Relaxed structures from a DFT study of an adlayer of (CH3)3CN on Si-terminated tetragonal WSi2(112)

They can include metastable forms and reference structures, such as a clean host or a free molecule. Learned potentials proposed many of the starting structures, and made any amorphous part.

A slab (C4H9NSi60W24), relaxed in rev-vdW-DF2 with the first 48 atoms held:
98
Lattice="12.8777 0 0 -3.2607 9.6582 0 0 0 27.5" pbc="T T F"
Si 3.079 3.092 6
Si 9.518 3.092 6
Si -0.154 6.311 6
Si 6.285 6.311 6
Si 3.051 9.531 6
Si 9.49 9.531 6
Si 5.51 2.3 6.67
Si 11.949 2.3 6.67
Si 2.276 5.519 6.67
Si 8.715 5.519 6.67
Si -0.957 8.739 6.67
Si 5.482 8.739 6.67
W 1.479 1.485 7.322
W 7.918 1.485 7.322
W 4.685 4.705 7.322
W 11.124 4.705 7.322
W 1.451 7.924 7.322
W 7.89 7.924 7.322
Si 3.887 0.671 7.973
Si 10.326 0.671 7.973
Si 0.654 3.89 7.973
Si 7.093 3.89 7.973
Si 3.86 7.109 7.973
Si 10.299 7.109 7.973
Si 3.085 3.098 8.643
Si 9.524 3.098 8.643
Si -0.148 6.317 8.643
Si 6.29 6.317 8.643
Si 3.057 9.537 8.643
Si 9.496 9.537 8.643
W 5.493 2.283 9.294
W 11.932 2.283 9.294
W 2.26 5.503 9.294
W 8.699 5.503 9.294
W -0.973 8.722 9.294
W 5.465 8.722 9.294
Si 1.462 1.468 9.946
Si 7.901 1.468 9.946
Si 4.668 4.688 9.946
Si 11.107 4.688 9.946
Si 1.435 7.907 9.946
Si 7.874 7.907 9.946
Si 3.893 0.676 10.616
Si 10.332 0.676 10.616
Si 0.66 3.896 10.616
Si 7.099 3.896 10.616
Si 3.866 7.115 10.616
Si 10.304 7.115 10.616
W 3.073 3.086 11.266
W 9.528 3.089 11.308
W -0.16 6.311 11.277
W 6.283 6.309 11.267
W 3.052 9.531 11.269
W 9.485 9.534 11.284
Si 5.51 2.289 11.886
Si 11.935 2.298 11.906
Si 2.271 5.521 11.883
Si 8.709 5.523 11.895
Si -0.958 8.733 11.887
Si 5.475 8.738 11.874
Si 1.496 1.469 12.667
Si 11.128 4.734 12.749
Si 7.863 7.925 12.71
Si 7.886 1.457 12.79
Si 4.647 4.675 12.754
Si 1.436 7.905 12.774
W 3.912 0.705 13.182
W 10.354 0.676 13.205
W 0.686 3.92 13.178
W 7.106 3.92 13.179
W 3.892 7.127 13.174
W 10.316 7.168 13.177
Si 3.046 3.073 13.883
Si 9.458 3.282 13.877
Si -0.151 6.308 13.897
Si 6.275 6.291 13.871
Si 3.043 9.533 13.882
Si 9.484 9.523 13.903
Si -0.652 2.195 14.4
Si 5.472 2.414 14.413
Si 2.363 5.526 14.404
Si 8.648 5.711 14.438
Si 5.533 8.696 14.382
Si -0.885 8.758 14.406
N 10.45 2.182 14.924
H 8.287 1.011 16.171
H 8.1 2.776 16.348
C 10.172 2.079 16.425
H 7.378 9.605 16.536
H 10.141 4.257 16.643
C 8.677 1.903 16.685
H 12.031 1.013 16.877
H -1.133 3.523 16.908
C 10.942 0.893 17.008
C 10.663 3.384 17.067
H 8.505 1.777 17.764
H 10.742 0.826 18.088
H 10.473 3.363 18.151

A slab (C8H18N2Si60W24), relaxed in rev-vdW-DF2 with the first 48 atoms held:
112
Lattice="12.8777 0 0 -3.2607 9.6582 0 0 0 27.5" pbc="T T F"
Si 3.079 3.092 6
Si 9.518 3.092 6
Si -0.154 6.311 6
Si 6.285 6.311 6
Si 3.051 9.531 6
Si 9.49 9.531 6
Si 5.51 2.3 6.67
Si 11.949 2.3 6.67
Si 2.276 5.519 6.67
Si 8.715 5.519 6.67
Si -0.957 8.739 6.67
Si 5.482 8.739 6.67
W 1.479 1.485 7.322
W 7.918 1.485 7.322
W 4.685 4.705 7.322
W 11.124 4.705 7.322
W 1.451 7.924 7.322
W 7.89 7.924 7.322
Si 3.887 0.671 7.973
Si 10.326 0.671 7.973
Si 0.654 3.89 7.973
Si 7.093 3.89 7.973
Si 3.86 7.109 7.973
Si 10.299 7.109 7.973
Si 3.085 3.098 8.643
Si 9.524 3.098 8.643
Si -0.148 6.317 8.643
Si 6.29 6.317 8.643
Si 3.057 9.537 8.643
Si 9.496 9.537 8.643
W 5.493 2.283 9.294
W 11.932 2.283 9.294
W 2.26 5.503 9.294
W 8.699 5.503 9.294
W -0.973 8.722 9.294
W 5.465 8.722 9.294
Si 1.462 1.468 9.946
Si 7.901 1.468 9.946
Si 4.668 4.688 9.946
Si 11.107 4.688 9.946
Si 1.435 7.907 9.946
Si 7.874 7.907 9.946
Si 3.893 0.676 10.616
Si 10.332 0.676 10.616
Si 0.66 3.896 10.616
Si 7.099 3.896 10.616
Si 3.866 7.115 10.616
Si 10.304 7.115 10.616
W 3.073 3.091 11.275
W 9.512 3.091 11.275
W -0.154 6.317 11.282
W 6.285 6.317 11.282
W 3.055 9.524 11.311
W 9.494 9.524 11.311
Si 5.503 2.309 11.9
Si 11.942 2.309 11.9
Si 2.277 5.513 11.883
Si 8.715 5.512 11.883
Si -0.971 8.735 11.905
Si 5.468 8.736 11.905
Si 4.663 4.707 12.713
Si 11.103 4.707 12.713
Si 1.469 7.904 12.684
Si 7.908 7.904 12.685
Si 1.466 1.505 12.754
Si 7.905 1.505 12.754
W 3.898 0.697 13.173
W 10.337 0.698 13.173
W 0.672 3.946 13.171
W 7.11 3.946 13.171
W 3.884 7.111 13.203
W 10.323 7.11 13.203
Si 6.241 0.047 13.893
Si 12.679 0.047 13.894
Si 3.087 3.07 13.89
Si 9.525 3.07 13.89
Si -0.165 6.302 13.9
Si 6.273 6.302 13.9
Si 2.363 5.438 14.402
Si 8.802 5.438 14.402
Si -0.693 8.622 14.4
Si 5.746 8.623 14.399
Si 5.501 2.434 14.453
Si 11.94 2.435 14.453
N -2.461 8.607 14.94
N 3.979 8.608 14.94
H 1.828 7.446 16.195
H 8.268 7.441 16.196
C -2.722 8.5 16.44
C 3.718 8.502 16.441
H 1.654 9.214 16.389
H 8.091 9.209 16.389
H 4.177 6.367 16.546
H 10.616 6.365 16.545
H 0.516 1.019 16.672
H 6.957 1.021 16.67
C 2.225 8.331 16.716
C 8.663 8.328 16.716
H 2.12 0.279 16.916
H 8.56 0.28 16.917
H -0.863 7.426 16.874
H 5.575 7.428 16.875
C -1.951 7.31 17.016
C 4.488 7.311 17.017
C 1.04 0.143 17.086
C 7.48 0.144 17.087
H 2.062 8.197 17.797
H 8.502 8.193 17.797
H -2.141 7.242 18.097
H 4.297 7.245 18.098
H 0.861 0.115 18.172
H 7.3 0.118 18.172

A slab (C8H18N2Si60W24), relaxed in rev-vdW-DF2 with the first 48 atoms held:
112
Lattice="12.8777 0 0 -3.2607 9.6582 0 0 0 27.5" pbc="T T F"
Si 3.079 3.092 6
Si 9.518 3.092 6
Si -0.154 6.311 6
Si 6.285 6.311 6
Si 3.051 9.531 6
Si 9.49 9.531 6
Si 5.51 2.3 6.67
Si 11.949 2.3 6.67
Si 2.276 5.519 6.67
Si 8.715 5.519 6.67
Si -0.957 8.739 6.67
Si 5.482 8.739 6.67
W 1.479 1.485 7.322
W 7.918 1.485 7.322
W 4.685 4.705 7.322
W 11.124 4.705 7.322
W 1.451 7.924 7.322
W 7.89 7.924 7.322
Si 3.887 0.671 7.973
Si 10.326 0.671 7.973
Si 0.654 3.89 7.973
Si 7.093 3.89 7.973
Si 3.86 7.109 7.973
Si 10.299 7.109 7.973
Si 3.085 3.098 8.643
Si 9.524 3.098 8.643
Si -0.148 6.317 8.643
Si 6.29 6.317 8.643
Si 3.057 9.537 8.643
Si 9.496 9.537 8.643
W 5.493 2.283 9.294
W 11.932 2.283 9.294
W 2.26 5.503 9.294
W 8.699 5.503 9.294
W -0.973 8.722 9.294
W 5.465 8.722 9.294
Si 1.462 1.468 9.946
Si 7.901 1.468 9.946
Si 4.668 4.688 9.946
Si 11.107 4.688 9.946
Si 1.435 7.907 9.946
Si 7.874 7.907 9.946
Si 3.893 0.676 10.616
Si 10.332 0.676 10.616
Si 0.66 3.896 10.616
Si 7.099 3.896 10.616
Si 3.866 7.115 10.616
Si 10.304 7.115 10.616
W 3.084 3.088 11.29
W 9.517 3.102 11.289
W -0.159 6.305 11.263
W 6.29 6.306 11.321
W 3.046 9.536 11.313
W 9.488 9.529 11.266
Si 5.514 2.277 11.896
Si 11.957 2.295 11.88
Si 2.265 5.518 11.892
Si 8.7 5.522 11.893
Si -0.952 8.733 11.856
Si 5.477 8.75 11.915
Si 1.461 1.463 12.726
Si 7.916 1.497 12.734
Si 4.668 4.711 12.707
Si 11.153 4.695 12.676
Si 7.898 7.952 12.718
Si 1.406 7.9 12.778
W 3.878 0.685 13.196
W 10.373 0.737 13.15
W 0.698 3.907 13.189
W 7.121 3.886 13.21
W 3.861 7.118 13.167
W 10.328 7.143 13.179
Si 3.055 3.072 13.91
Si 9.51 3.081 13.912
Si -0.17 6.307 13.872
Si 6.213 6.547 13.901
Si 3.257 9.458 13.917
Si 9.435 9.543 13.885
Si -1.107 8.903 14.342
Si 11.968 2.376 14.401
Si 5.369 2.494 14.385
Si 8.955 5.425 14.35
Si 2.268 5.586 14.423
Si 5.558 8.873 14.502
N 5.345 0.733 14.947
N 7.213 5.448 14.938
H 0.828 8.187 16.045
H 2.577 7.996 16.326
C 5.14 0.405 16.427
H 5.216 4.176 16.361
C 7.016 5.401 16.449
H 4.896 5.924 16.396
H 3.002 0.875 16.464
H 7.768 3.353 16.51
C 1.684 8.563 16.627
H 6.795 7.572 16.666
H 7.306 0.391 16.759
C 5.552 5.133 16.79
H 8.48 6.998 16.754
H 4.053 2.254 16.874
H 8.982 4.58 16.938
C 3.931 1.164 16.977
C 7.916 4.309 17.031
C 7.441 6.758 17.03
H 6.51 1.944 17.133
C 6.399 0.853 17.18
H 1.489 8.359 17.69
H 5.423 5.088 17.882
H 3.823 0.939 18.048
H 7.699 4.174 18.101
H 7.371 6.729 18.128
H 6.323 0.563 18.239

A slab (C8H18N2Si60W24), relaxed in rev-vdW-DF2 with the first 48 atoms held:
112
Lattice="12.8777 0 0 -3.2607 9.6582 0 0 0 27.5" pbc="T T F"
Si 3.079 3.092 6
Si 9.518 3.092 6
Si -0.154 6.311 6
Si 6.285 6.311 6
Si 3.051 9.531 6
Si 9.49 9.531 6
Si 5.51 2.3 6.67
Si 11.949 2.3 6.67
Si 2.276 5.519 6.67
Si 8.715 5.519 6.67
Si -0.957 8.739 6.67
Si 5.482 8.739 6.67
W 1.479 1.485 7.322
W 7.918 1.485 7.322
W 4.685 4.705 7.322
W 11.124 4.705 7.322
W 1.451 7.924 7.322
W 7.89 7.924 7.322
Si 3.887 0.671 7.973
Si 10.326 0.671 7.973
Si 0.654 3.89 7.973
Si 7.093 3.89 7.973
Si 3.86 7.109 7.973
Si 10.299 7.109 7.973
Si 3.085 3.098 8.643
Si 9.524 3.098 8.643
Si -0.148 6.317 8.643
Si 6.29 6.317 8.643
Si 3.057 9.537 8.643
Si 9.496 9.537 8.643
W 5.493 2.283 9.294
W 11.932 2.283 9.294
W 2.26 5.503 9.294
W 8.699 5.503 9.294
W -0.973 8.722 9.294
W 5.465 8.722 9.294
Si 1.462 1.468 9.946
Si 7.901 1.468 9.946
Si 4.668 4.688 9.946
Si 11.107 4.688 9.946
Si 1.435 7.907 9.946
Si 7.874 7.907 9.946
Si 3.893 0.676 10.616
Si 10.332 0.676 10.616
Si 0.66 3.896 10.616
Si 7.099 3.896 10.616
Si 3.866 7.115 10.616
Si 10.304 7.115 10.616
W 3.078 3.082 11.293
W 9.517 3.082 11.293
W -0.154 6.312 11.278
W 6.285 6.312 11.278
W 3.05 9.54 11.299
W 9.489 9.54 11.299
Si 5.509 2.283 11.901
Si 11.948 2.283 11.901
Si 2.268 5.517 11.895
Si 8.707 5.517 11.895
Si -0.957 8.74 11.895
Si 5.482 8.74 11.895
Si 1.51 1.481 12.729
Si 7.948 1.48 12.729
Si 4.672 4.708 12.671
Si 11.11 4.708 12.671
Si 1.432 7.895 12.753
Si 7.871 7.895 12.753
W 3.912 0.692 13.201
W 10.351 0.692 13.201
W 0.688 3.917 13.186
W 7.127 3.917 13.186
W 3.887 7.121 13.171
W 10.325 7.121 13.171
Si 3.075 3.08 13.919
Si 9.514 3.08 13.919
Si -0.161 6.268 13.897
Si 6.278 6.268 13.897
Si 3.241 9.461 13.856
Si 9.68 9.461 13.856
Si 5.419 2.554 14.396
Si 11.858 2.553 14.396
Si 2.381 5.511 14.428
Si 8.821 5.511 14.428
Si -0.802 8.605 14.443
Si 5.637 8.606 14.443
N 5.431 0.786 14.931
N 11.87 0.785 14.931
H 2.799 8.107 16.35
H 9.238 8.106 16.349
H 1.026 8.293 16.276
H 7.465 8.292 16.275
C 5.372 0.523 16.436
C 11.811 0.522 16.436
H 1.103 0.452 16.615
H 7.542 0.452 16.616
H 3.254 1.018 16.562
H 9.693 1.016 16.562
C 1.947 8.691 16.728
C 8.387 8.69 16.728
H 0.418 2.086 16.833
H 6.857 2.087 16.832
H 4.336 2.394 16.909
H 10.774 2.392 16.909
C 0.256 1.016 17.037
C 6.695 1.016 17.037
C 4.203 1.306 17.036
C 10.642 1.304 17.036
H 1.885 8.539 17.817
H 8.325 8.538 17.816
H 0.252 0.865 18.127
H 6.691 0.866 18.128
H 4.138 1.099 18.114
H 10.576 1.097 18.114

A slab (C8H18N2Si60W24), relaxed in rev-vdW-DF2 with the first 48 atoms held:
112
Lattice="12.8777 0 0 -3.2607 9.6582 0 0 0 27.5" pbc="T T F"
Si 3.079 3.092 6
Si 9.518 3.092 6
Si -0.154 6.311 6
Si 6.285 6.311 6
Si 3.051 9.531 6
Si 9.49 9.531 6
Si 5.51 2.3 6.67
Si 11.949 2.3 6.67
Si 2.276 5.519 6.67
Si 8.715 5.519 6.67
Si -0.957 8.739 6.67
Si 5.482 8.739 6.67
W 1.479 1.485 7.322
W 7.918 1.485 7.322
W 4.685 4.705 7.322
W 11.124 4.705 7.322
W 1.451 7.924 7.322
W 7.89 7.924 7.322
Si 3.887 0.671 7.973
Si 10.326 0.671 7.973
Si 0.654 3.89 7.973
Si 7.093 3.89 7.973
Si 3.86 7.109 7.973
Si 10.299 7.109 7.973
Si 3.085 3.098 8.643
Si 9.524 3.098 8.643
Si -0.148 6.317 8.643
Si 6.29 6.317 8.643
Si 3.057 9.537 8.643
Si 9.496 9.537 8.643
W 5.493 2.283 9.294
W 11.932 2.283 9.294
W 2.26 5.503 9.294
W 8.699 5.503 9.294
W -0.973 8.722 9.294
W 5.465 8.722 9.294
Si 1.462 1.468 9.946
Si 7.901 1.468 9.946
Si 4.668 4.688 9.946
Si 11.107 4.688 9.946
Si 1.435 7.907 9.946
Si 7.874 7.907 9.946
Si 3.893 0.676 10.616
Si 10.332 0.676 10.616
Si 0.66 3.896 10.616
Si 7.099 3.896 10.616
Si 3.866 7.115 10.616
Si 10.304 7.115 10.616
W 3.073 3.091 11.275
W 9.511 3.092 11.275
W -0.154 6.317 11.282
W 6.285 6.317 11.282
W 3.055 9.524 11.311
W 9.493 9.524 11.311
Si 5.502 2.308 11.9
Si 11.942 2.308 11.9
Si 2.276 5.513 11.883
Si 8.715 5.513 11.883
Si -0.971 8.735 11.906
Si 5.468 8.735 11.905
Si 4.663 4.707 12.713
Si 11.103 4.707 12.713
Si 1.468 7.903 12.684
Si 7.907 7.904 12.685
Si 1.465 1.505 12.755
Si 7.904 1.505 12.754
W 3.897 0.697 13.174
W 10.336 0.698 13.173
W 0.672 3.947 13.171
W 7.109 3.946 13.171
W 3.884 7.111 13.202
W 10.323 7.11 13.203
Si 6.241 0.045 13.893
Si 12.68 0.048 13.895
Si 3.087 3.069 13.89
Si 9.527 3.068 13.89
Si -0.165 6.303 13.9
Si 6.273 6.302 13.899
Si 2.369 5.435 14.4
Si 8.808 5.431 14.399
Si -0.695 8.622 14.401
Si 5.746 8.622 14.4
Si 5.504 2.431 14.45
Si 11.95 2.428 14.452
N -2.462 8.605 14.94
N 3.978 8.605 14.939
H 1.832 7.43 16.19
H 8.263 7.444 16.182
C -2.725 8.495 16.44
C 3.715 8.495 16.439
H 1.648 9.198 16.381
H 8.09 9.21 16.391
H 4.182 6.362 16.541
H 10.605 6.359 16.541
H 0.518 1.013 16.678
H 6.945 1.013 16.676
C 2.222 8.319 16.711
C 8.659 8.325 16.711
H 2.119 0.27 16.921
H 8.551 0.28 16.918
H -0.871 7.414 16.874
H 5.576 7.427 16.878
C -1.959 7.301 17.014
C 4.488 7.306 17.015
C 1.039 0.134 17.091
C 7.472 0.138 17.089
H 2.057 8.184 17.791
H 8.493 8.181 17.79
H -2.152 7.231 18.095
H 4.293 7.236 18.096
H 0.859 0.105 18.176
H 7.293 0.107 18.174

A slab (C12H27N3Si60W24), relaxed in rev-vdW-DF2 with the first 48 atoms held:
126
Lattice="12.8777 0 0 -3.2607 9.6582 0 0 0 27.5" pbc="T T F"
Si 3.079 3.092 6
Si 9.518 3.092 6
Si -0.154 6.311 6
Si 6.285 6.311 6
Si 3.051 9.531 6
Si 9.49 9.531 6
Si 5.51 2.3 6.67
Si 11.949 2.3 6.67
Si 2.276 5.519 6.67
Si 8.715 5.519 6.67
Si -0.957 8.739 6.67
Si 5.482 8.739 6.67
W 1.479 1.485 7.322
W 7.918 1.485 7.322
W 4.685 4.705 7.322
W 11.124 4.705 7.322
W 1.451 7.924 7.322
W 7.89 7.924 7.322
Si 3.887 0.671 7.973
Si 10.326 0.671 7.973
Si 0.654 3.89 7.973
Si 7.093 3.89 7.973
Si 3.86 7.109 7.973
Si 10.299 7.109 7.973
Si 3.085 3.098 8.643
Si 9.524 3.098 8.643
Si -0.148 6.317 8.643
Si 6.29 6.317 8.643
Si 3.057 9.537 8.643
Si 9.496 9.537 8.643
W 5.493 2.283 9.294
W 11.932 2.283 9.294
W 2.26 5.503 9.294
W 8.699 5.503 9.294
W -0.973 8.722 9.294
W 5.465 8.722 9.294
Si 1.462 1.468 9.946
Si 7.901 1.468 9.946
Si 4.668 4.688 9.946
Si 11.107 4.688 9.946
Si 1.435 7.907 9.946
Si 7.874 7.907 9.946
Si 3.893 0.676 10.616
Si 10.332 0.676 10.616
Si 0.66 3.896 10.616
Si 7.099 3.896 10.616
Si 3.866 7.115 10.616
Si 10.304 7.115 10.616
W 3.071 3.093 11.303
W 9.518 3.09 11.278
W -0.153 6.298 11.264
W 6.29 6.306 11.316
W 3.046 9.534 11.313
W 9.487 9.541 11.277
Si 5.518 2.274 11.898
Si 11.95 2.314 11.891
Si 2.248 5.5 11.916
Si 8.711 5.509 11.894
Si 5.479 8.744 11.914
Si -0.964 8.755 11.863
Si 1.476 1.449 12.734
Si 7.921 1.499 12.724
Si 4.678 4.706 12.696
Si 11.147 4.673 12.678
Si 1.43 7.904 12.742
Si 7.889 7.943 12.691
W 3.875 0.694 13.194
W 10.369 0.723 13.154
W 7.119 3.885 13.196
W 3.867 7.117 13.159
W 10.331 7.122 13.155
W 0.672 3.924 13.337
Si -0.143 6.29 13.845
Si 3.094 3.067 13.926
Si 9.498 3.05 13.916
Si 6.228 6.533 13.897
Si 9.52 9.399 13.885
Si 3.283 9.457 13.907
Si 12.197 1.955 14.372
Si 5.406 2.473 14.39
Si 8.991 5.391 14.35
Si -0.809 8.588 14.358
Si 2.479 5.491 14.463
Si 5.568 8.859 14.502
N 5.378 0.714 14.948
N 7.239 5.443 14.933
N -0.049 3.216 15.265
H 1.089 8.077 16.068
H -1.503 5.238 16.329
C 5.228 0.385 16.434
H 5.244 4.17 16.364
C 7.042 5.401 16.444
H 4.92 5.918 16.398
H 2.842 8.038 16.379
H 3.065 0.669 16.492
H 7.824 3.362 16.501
H 0.204 5.743 16.5
H 7.393 0.584 16.716
C -0.116 3.588 16.687
H 8.503 7.003 16.738
H 6.815 7.573 16.658
C 1.9 8.534 16.656
H 4 2.143 16.846
H 2.024 3.997 16.819
C 5.58 5.128 16.79
H 10.743 2.794 16.936
C -0.563 5.044 16.87
C 3.971 1.051 16.987
C 7.948 4.316 17.032
H 9.009 4.608 16.96
C 7.465 6.761 17.021
H 6.451 2.042 17.14
C 6.454 0.945 17.167
H 12.041 1.61 17.26
H 1.559 2.329 17.258
C 1.263 3.385 17.329
C 11.744 2.666 17.377
H 1.704 8.331 17.721
H 5.454 5.085 17.883
H -0.721 5.261 17.939
H 3.895 0.851 18.067
H 7.716 4.168 18.098
H 7.401 6.734 18.12
H 6.433 0.63 18.222
H 1.246 3.677 18.392
H 11.682 2.886 18.454

A slab (C12H27N3Si60W24), relaxed in rev-vdW-DF2 with the first 48 atoms held:
126
Lattice="12.8777 0 0 -3.2607 9.6582 0 0 0 27.5" pbc="T T F"
Si 3.079 3.092 6
Si 9.518 3.092 6
Si -0.154 6.311 6
Si 6.285 6.311 6
Si 3.051 9.531 6
Si 9.49 9.531 6
Si 5.51 2.3 6.67
Si 11.949 2.3 6.67
Si 2.276 5.519 6.67
Si 8.715 5.519 6.67
Si -0.957 8.739 6.67
Si 5.482 8.739 6.67
W 1.479 1.485 7.322
W 7.918 1.485 7.322
W 4.685 4.705 7.322
W 11.124 4.705 7.322
W 1.451 7.924 7.322
W 7.89 7.924 7.322
Si 3.887 0.671 7.973
Si 10.326 0.671 7.973
Si 0.654 3.89 7.973
Si 7.093 3.89 7.973
Si 3.86 7.109 7.973
Si 10.299 7.109 7.973
Si 3.085 3.098 8.643
Si 9.524 3.098 8.643
Si -0.148 6.317 8.643
Si 6.29 6.317 8.643
Si 3.057 9.537 8.643
Si 9.496 9.537 8.643
W 5.493 2.283 9.294
W 11.932 2.283 9.294
W 2.26 5.503 9.294
W 8.699 5.503 9.294
W -0.973 8.722 9.294
W 5.465 8.722 9.294
Si 1.462 1.468 9.946
Si 7.901 1.468 9.946
Si 4.668 4.688 9.946
Si 11.107 4.688 9.946
Si 1.435 7.907 9.946
Si 7.874 7.907 9.946
Si 3.893 0.676 10.616
Si 10.332 0.676 10.616
Si 0.66 3.896 10.616
Si 7.099 3.896 10.616
Si 3.866 7.115 10.616
Si 10.304 7.115 10.616
W 3.072 3.091 11.348
W 9.527 3.087 11.323
W -0.137 6.313 11.309
W 6.276 6.306 11.272
W 3.053 9.529 11.271
W 9.486 9.548 11.288
Si 5.498 2.287 11.897
Si 11.933 2.301 11.922
Si 2.265 5.516 11.934
Si 8.705 5.521 11.921
Si -0.959 8.749 11.877
Si 5.481 8.743 11.851
Si 1.485 1.498 12.674
Si 7.949 1.453 12.679
Si 4.698 4.711 12.679
Si 7.867 7.912 12.686
Si 1.472 7.962 12.664
Si 11.074 4.698 12.801
W 10.295 7.184 13.141
W 3.924 0.655 13.186
W 10.354 0.658 13.21
W 0.646 3.906 13.245
W 7.105 3.9 13.156
W 3.894 7.165 13.166
Si -0.262 6.481 13.818
Si 6.304 6.212 13.904
Si 3.058 9.512 13.882
Si 9.471 9.523 13.908
Si 3.004 3.228 13.973
Si 9.414 3.268 13.971
Si 5.688 8.536 14.314
Si 5.81 2.164 14.363
Si -1.05 8.863 14.384
Si 12.144 2.164 14.46
Si 2.544 5.518 14.455
Si 8.774 5.624 14.518
N 4.077 2.132 14.956
N 10.366 2.09 14.997
N 0.758 5.55 14.958
H 8.252 0.549 16.026
H -1.662 5.2 16.055
H 1.753 2.105 16.174
H 7.915 2.282 16.286
H -1.368 6.906 16.439
H 0.933 7.763 16.416
H 7.462 9.355 16.389
H 1.426 9.593 16.422
C 10.018 1.772 16.454
C 3.919 1.968 16.462
C 0.434 5.661 16.452
C 8.54 1.436 16.61
H 2.328 0.501 16.654
H 3.846 4.161 16.664
C -1.063 5.878 16.676
C 2.479 1.581 16.808
H 0.389 3.518 16.75
H 11.955 0.87 16.926
H 5.903 1.142 16.91
H 5.439 3.453 16.939
H 2.288 6.73 16.945
C 10.882 0.618 16.969
C 4.842 0.864 16.983
H 9.693 3.869 16.964
C 1.196 6.871 17
C 4.361 3.295 17.104
H 1.969 4.264 17.062
C 0.888 4.402 17.167
C 10.292 3.012 17.308
H 11.352 3.285 17.277
H 8.326 1.229 17.67
H -1.308 5.687 17.732
H 2.261 1.809 17.863
H 10.624 0.417 18.019
H 4.614 0.675 18.045
H 0.917 7.047 18.052
H 4.173 3.279 18.189
H 0.654 4.473 18.241
H 10.024 2.804 18.355

A slab (C12H27N3Si60W24), relaxed in rev-vdW-DF2 with the first 48 atoms held:
126
Lattice="12.8777 0 0 -3.2607 9.6582 0 0 0 27.5" pbc="T T F"
Si 3.079 3.092 6
Si 9.518 3.092 6
Si -0.154 6.311 6
Si 6.285 6.311 6
Si 3.051 9.531 6
Si 9.49 9.531 6
Si 5.51 2.3 6.67
Si 11.949 2.3 6.67
Si 2.276 5.519 6.67
Si 8.715 5.519 6.67
Si -0.957 8.739 6.67
Si 5.482 8.739 6.67
W 1.479 1.485 7.322
W 7.918 1.485 7.322
W 4.685 4.705 7.322
W 11.124 4.705 7.322
W 1.451 7.924 7.322
W 7.89 7.924 7.322
Si 3.887 0.671 7.973
Si 10.326 0.671 7.973
Si 0.654 3.89 7.973
Si 7.093 3.89 7.973
Si 3.86 7.109 7.973
Si 10.299 7.109 7.973
Si 3.085 3.098 8.643
Si 9.524 3.098 8.643
Si -0.148 6.317 8.643
Si 6.29 6.317 8.643
Si 3.057 9.537 8.643
Si 9.496 9.537 8.643
W 5.493 2.283 9.294
W 11.932 2.283 9.294
W 2.26 5.503 9.294
W 8.699 5.503 9.294
W -0.973 8.722 9.294
W 5.465 8.722 9.294
Si 1.462 1.468 9.946
Si 7.901 1.468 9.946
Si 4.668 4.688 9.946
Si 11.107 4.688 9.946
Si 1.435 7.907 9.946
Si 7.874 7.907 9.946
Si 3.893 0.676 10.616
Si 10.332 0.676 10.616
Si 0.66 3.896 10.616
Si 7.099 3.896 10.616
Si 3.866 7.115 10.616
Si 10.304 7.115 10.616
W 3.072 3.083 11.278
W 9.517 3.105 11.306
W -0.156 6.309 11.29
W 6.282 6.314 11.296
W 3.048 9.522 11.31
W 9.502 9.52 11.318
Si 5.497 2.308 11.913
Si 11.925 2.315 11.879
Si 2.272 5.507 11.883
Si 8.732 5.489 11.858
Si -0.956 8.726 11.903
Si 5.447 8.727 11.908
Si 11.117 4.74 12.639
Si 1.489 1.506 12.706
Si 7.883 1.475 12.675
Si 4.68 4.691 12.705
Si 1.477 7.896 12.691
Si 7.889 7.919 12.663
W 10.323 0.705 13.146
W 3.898 0.686 13.16
W 0.664 3.917 13.195
W 7.154 3.938 13.199
W 3.884 7.095 13.217
W 10.326 7.121 13.212
Si 6.234 0.084 13.917
Si 12.675 0.057 13.866
Si 3.112 3.033 13.898
Si -0.167 6.294 13.901
Si 6.222 6.317 13.937
Si 9.302 2.803 14.219
Si 8.585 5.713 14.285
Si 11.831 2.475 14.425
Si 2.404 5.372 14.388
Si -0.668 8.629 14.403
Si 5.718 8.669 14.416
Si 5.543 2.411 14.498
N 3.945 8.601 14.943
N -2.434 8.687 14.936
N 10.508 2.949 15.539
H 1.813 7.351 16.171
H 8.336 7.566 16.3
H 8.089 9.329 16.312
H -0.92 5.074 16.363
C 3.673 8.454 16.437
C -2.692 8.703 16.438
H 1.594 9.113 16.367
H 0.57 1.238 16.469
H 4.188 6.329 16.519
H 6.848 0.965 16.723
H 9.227 5.174 16.651
H -2.195 6.617 16.658
C 2.184 8.244 16.699
C 8.697 8.514 16.731
H 2.15 0.505 16.815
H 8.474 0.256 16.916
C 10.582 3.471 16.929
H 5.553 7.422 16.88
C 1.066 0.395 16.977
H -0.127 3.637 17.017
C 4.467 7.275 17.007
H -0.818 7.704 16.956
C 7.402 0.094 17.109
H 8.422 3.661 17.122
C -1.012 4.285 17.12
C -1.905 7.577 17.094
C 9.326 4.272 17.276
H 11.493 1.62 17.644
H 9.717 1.66 17.794
H 2.015 8.102 17.778
H 8.532 8.484 17.82
C 10.633 2.26 17.88
H 0.864 0.469 18.057
H -0.985 4.742 18.122
H 4.262 7.189 18.084
H 7.248 0.038 18.198
H -2.111 7.554 18.176
H 9.357 4.592 18.329
H 10.732 2.602 18.923
